Relaxed crystal structures

InAsO3 (R3m), relaxed in HSEsol:
{"group": "R3m", "cell": {"a": 5.758, "c": 7.909}, "sites": [["In", "3a", 0, 0, 0], ["As", "3a", 0, 0, 0.3559], ["O", "9b", 0.1886, 0.8114, 0.8901]]}

Ba3Ga2O6 (Cmc21), no spin, relaxed in r2SCAN:
{"group": "Cmc2_1", "cell": {"a": 21.199, "b": 6.019, "c": 5.785}, "sites": [["Ba", "4a", 0, 0.2891, 0.761], ["Ba", "8b", 0.1811, 0.2971, 0.788], ["Ga", "8b", 0.1102, 0.1785, 0.3039], ["O", "8b", 0.0875, 0.047, 0.0246], ["O", "8b", 0.0834, 0.4288, 0.4424], ["O", "8b", 0.1973, 0.2112, 0.2847]]}
